Relaxed structures: P-62m CaP(10-10) on Pnma Sb2Se3(100)

2 cells of CaP(10-10) on 2 of Sb2Se3(100), with [1-210] along [010]; the film is strained by +4.7% and +2.0% in the plane and −2.1% along its normal. The learned potential PET-MAD placed the film on the substrate, for up to three pairs of terminations. DFT then relaxed up to 6 Å on each side of the interface, with the rest of the substrate held and the rest of the film rigid, and the same atoms of each slab alone.

The interface (48 Ca, 48 P, 32 Sb and 48 Se atoms), relaxed in r2SCAN+rVV10:
176
Lattice="7.983 0 0 0 11.6356 0 0 0 61.44" pbc="T T F"
Se 0.994 2.22 6.576
Se 4.985 2.22 6.576
Sb 2.986 0.526 7.448
Sb 6.977 0.526 7.448
Se 2.988 5.281 7.393
Se 6.979 5.281 7.393
Sb 0.992 4.043 8.638
Sb 4.984 4.043 8.638
Se 0.997 10.084 8.572
Se 4.989 10.084 8.572
Sb 2.988 7.879 9.555
Sb 6.979 7.879 9.555
Se 2.992 1.492 9.826
Se 6.983 1.492 9.826
Se 0.994 6.416 10.657
Se 4.985 6.416 10.657
Sb 0.993 11.212 10.901
Sb 4.984 11.212 10.901
Se 2.994 9.385 11.726
Se 6.985 9.385 11.726
Se 0.998 3.567 12.68
Se 4.989 3.567 12.68
Sb 2.994 5.378 13.459
Sb 6.985 5.378 13.459
Se 2.994 0.633 13.671
Se 6.985 0.633 13.671
Se 0.998 7.304 14.561
Se 4.989 7.304 14.561
Sb 0.998 1.996 14.841
Sb 4.989 1.996 14.841
Sb 2.994 9.64 15.561
Sb 6.985 9.64 15.561
Se 2.994 4.331 15.841
Se 6.985 4.331 15.841
Se 0.998 11.002 16.731
Se 4.989 11.002 16.731
Sb 0.998 6.258 16.943
Sb 4.989 6.258 16.943
Se 2.994 8.068 17.722
Se 6.985 8.068 17.722
Se 0.998 2.251 18.677
Se 4.989 2.251 18.677
Sb 2.994 0.44 19.456
Sb 6.985 0.44 19.456
Se 2.994 5.184 19.668
Se 6.985 5.184 19.668
Se 0.998 10.149 20.557
Se 4.989 10.149 20.557
Sb 0.998 3.822 20.838
Sb 4.989 3.822 20.838
Sb 2.994 7.814 21.557
Sb 6.985 7.814 21.557
Se 2.994 1.487 21.838
Se 6.985 1.487 21.838
Se 0.998 6.451 22.727
Se 4.989 6.451 22.727
Sb 0.998 11.196 22.939
Sb 4.989 11.196 22.939
Se 2.994 9.385 23.718
Se 6.985 9.385 23.718
Se 0.792 3.566 24.396
Se 4.984 3.241 24.484
Sb 2.97 4.704 25.317
Sb 6.771 6.262 25.639
Se 6.879 0.167 25.856
Se 2.839 0.661 25.857
Sb 5.086 1.833 26.722
Se 0.963 7.302 26.674
Se 5.04 8.013 26.659
Sb 1.458 2.7 26.752
Sb 6.674 9.75 27.643
Se 6.709 4.523 27.696
Sb 2.424 10.383 28
Se 4.783 11.091 28.89
Sb 0.789 6.385 29.135
Sb 4.707 5.169 29.271
Se 3.319 3.034 29.442
Se 1.152 0.225 29.713
Se 2.551 8.258 29.818
Se 6.91 7.786 30.242
Ca 0.788 3.144 30.908
P 6.192 4.57 31.302
Ca 3.715 0.757 31.386
P 6.098 2.426 31.584
Ca 0.672 9.691 31.658
Ca 4.305 7.299 31.836
P 5.865 10.372 32.25
Ca 7.658 6.341 33.003
P 2.338 5.674 33.444
P 1.993 2.207 33.478
Ca 4.529 3.828 33.526
P 6.32 8.652 33.487
Ca 7.162 1.021 33.706
P 2.13 7.903 33.672
P 1.874 11.616 33.655
Ca 3.972 9.95 34.169
Ca 0.826 3.999 35.505
P 6.126 5.183 35.642
Ca 0.709 9.746 35.55
P 6.039 2.875 35.798
P 6.027 8.866 35.751
Ca 3.38 1.208 35.92
Ca 3.527 6.802 35.891
P 5.995 11.104 35.922
Ca 7.44 1.119 37.75
Ca 7.44 6.936 37.75
P 2.02 2.865 37.911
P 2.04 5.186 37.91
P 2.02 8.682 37.911
P 2.04 11.003 37.91
Ca 4.742 4.022 38.069
Ca 4.742 9.84 38.069
Ca 3.18 1.12 40.063
P 6.024 2.259 40.062
Ca 0.463 4.042 40.062
P 5.972 5.807 40.063
Ca 3.18 6.938 40.063
P 6.024 8.076 40.062
Ca 0.463 9.86 40.062
P 5.972 11.625 40.063
Ca 4.742 4.023 42.058
Ca 4.742 9.841 42.058
P 2.019 2.864 42.213
P 2.04 5.185 42.216
P 2.019 8.681 42.213
P 2.04 11.002 42.216
Ca 7.44 1.117 42.375
Ca 7.44 6.935 42.375
Ca 3.449 1.119 44.217
Ca 3.449 6.936 44.217
P 6.011 2.865 44.377
P 6.032 5.186 44.376
P 6.011 8.682 44.377
P 6.032 11.003 44.376
Ca 0.75 4.022 44.535
Ca 0.75 9.84 44.535
Ca 7.171 1.12 46.529
P 2.033 2.259 46.529
Ca 4.454 4.042 46.529
P 1.98 5.807 46.53
Ca 7.171 6.938 46.529
P 2.033 8.076 46.529
Ca 4.454 9.86 46.529
P 1.98 11.625 46.53
Ca 0.751 4.023 48.525
Ca 0.751 9.841 48.525
P 6.011 2.864 48.679
P 6.032 5.185 48.683
P 6.011 8.681 48.679
P 6.032 11.002 48.683
Ca 3.448 1.117 48.842
Ca 3.448 6.935 48.842
Ca 7.44 1.119 50.684
Ca 7.44 6.936 50.684
P 2.02 2.865 50.844
P 2.04 5.186 50.843
P 2.02 8.682 50.844
P 2.04 11.003 50.843
Ca 4.72 4.026 50.973
Ca 4.72 9.844 50.973
Ca 0.404 4.029 52.904
Ca 0.404 9.847 52.904
Ca 3.14 1.117 52.998
Ca 3.14 6.935 52.998
P 5.963 2.256 53.074
P 5.97 5.794 53.079
P 5.963 8.074 53.074
P 5.97 11.612 53.079
Ca 4.49 4.026 54.831
Ca 4.49 9.844 54.831
Ca 7.845 1.123 55.044
P 1.96 2.924 55.038
P 1.961 5.142 55.031
Ca 7.845 6.941 55.044
P 1.96 8.742 55.038
P 1.961 10.96 55.031

The strained slab of P-62m CaP(10-10) alone (48 Ca and 48 P atoms), relaxed in r2SCAN+rVV10:
96
Lattice="7.983 0 0 0 11.6356 0 0 0 38.4" pbc="T T F"
Ca 3.883 1.096 7.412
P 5.986 2.875 7.426
P 5.984 5.132 7.422
Ca 3.883 6.914 7.412
P 5.986 8.693 7.426
P 5.984 10.95 7.422
Ca 0.496 4.005 7.65
Ca 0.496 9.823 7.65
P 2.019 2.23 9.395
P 2.018 5.781 9.396
P 2.019 8.047 9.395
P 2.018 11.598 9.396
Ca 7.129 1.095 9.473
Ca 7.129 6.913 9.473
Ca 4.487 4.005 9.559
Ca 4.487 9.822 9.559
Ca 0.767 4.005 11.488
Ca 0.767 9.823 11.488
P 6.043 2.84 11.687
P 6.047 5.163 11.688
P 6.043 8.658 11.687
P 6.047 10.981 11.688
Ca 3.466 1.095 11.784
Ca 3.466 6.913 11.784
Ca 7.46 1.097 13.645
Ca 7.46 6.915 13.645
P 2.039 2.843 13.805
P 2.059 5.164 13.804
P 2.039 8.661 13.805
P 2.059 10.982 13.804
Ca 4.761 4.001 13.963
Ca 4.761 9.819 13.963
Ca 3.199 1.098 15.957
P 6.044 2.237 15.957
Ca 0.482 4.02 15.957
P 5.991 5.786 15.957
Ca 3.199 6.916 15.957
P 6.044 8.055 15.957
Ca 0.482 9.838 15.957
P 5.991 11.604 15.957
Ca 4.761 4.002 17.952
Ca 4.761 9.819 17.952
P 2.039 2.842 18.107
P 2.059 5.163 18.111
P 2.039 8.66 18.107
P 2.059 10.981 18.111
Ca 7.459 1.096 18.269
Ca 7.459 6.914 18.269
Ca 3.468 1.097 20.111
Ca 3.468 6.915 20.111
P 6.031 2.843 20.272
P 6.051 5.164 20.271
P 6.031 8.661 20.272
P 6.051 10.982 20.271
Ca 0.769 4.001 20.43
Ca 0.769 9.819 20.43
Ca 7.191 1.098 22.424
P 2.052 2.237 22.423
Ca 4.474 4.02 22.423
P 2 5.786 22.424
Ca 7.191 6.916 22.424
P 2.052 8.055 22.423
Ca 4.474 9.838 22.423
P 2 11.604 22.424
Ca 0.77 4.002 24.419
Ca 0.77 9.819 24.419
P 6.03 2.842 24.574
P 6.051 5.163 24.577
P 6.03 8.66 24.574
P 6.051 10.981 24.577
Ca 3.467 1.096 24.736
Ca 3.467 6.914 24.736
Ca 7.46 1.097 26.578
Ca 7.46 6.915 26.578
P 2.039 2.843 26.738
P 2.059 5.164 26.737
P 2.039 8.661 26.738
P 2.059 10.982 26.737
Ca 4.74 4.004 26.868
Ca 4.74 9.822 26.868
Ca 0.424 4.007 28.799
Ca 0.424 9.825 28.799
Ca 3.16 1.095 28.893
Ca 3.16 6.913 28.893
P 5.982 2.234 28.968
P 5.989 5.773 28.974
P 5.982 8.052 28.968
P 5.989 11.591 28.974
Ca 4.509 4.004 30.725
Ca 4.509 9.822 30.725
Ca 7.865 1.101 30.939
P 1.979 2.902 30.933
P 1.98 5.12 30.925
Ca 7.865 6.919 30.939
P 1.979 8.72 30.933
P 1.98 10.938 30.925
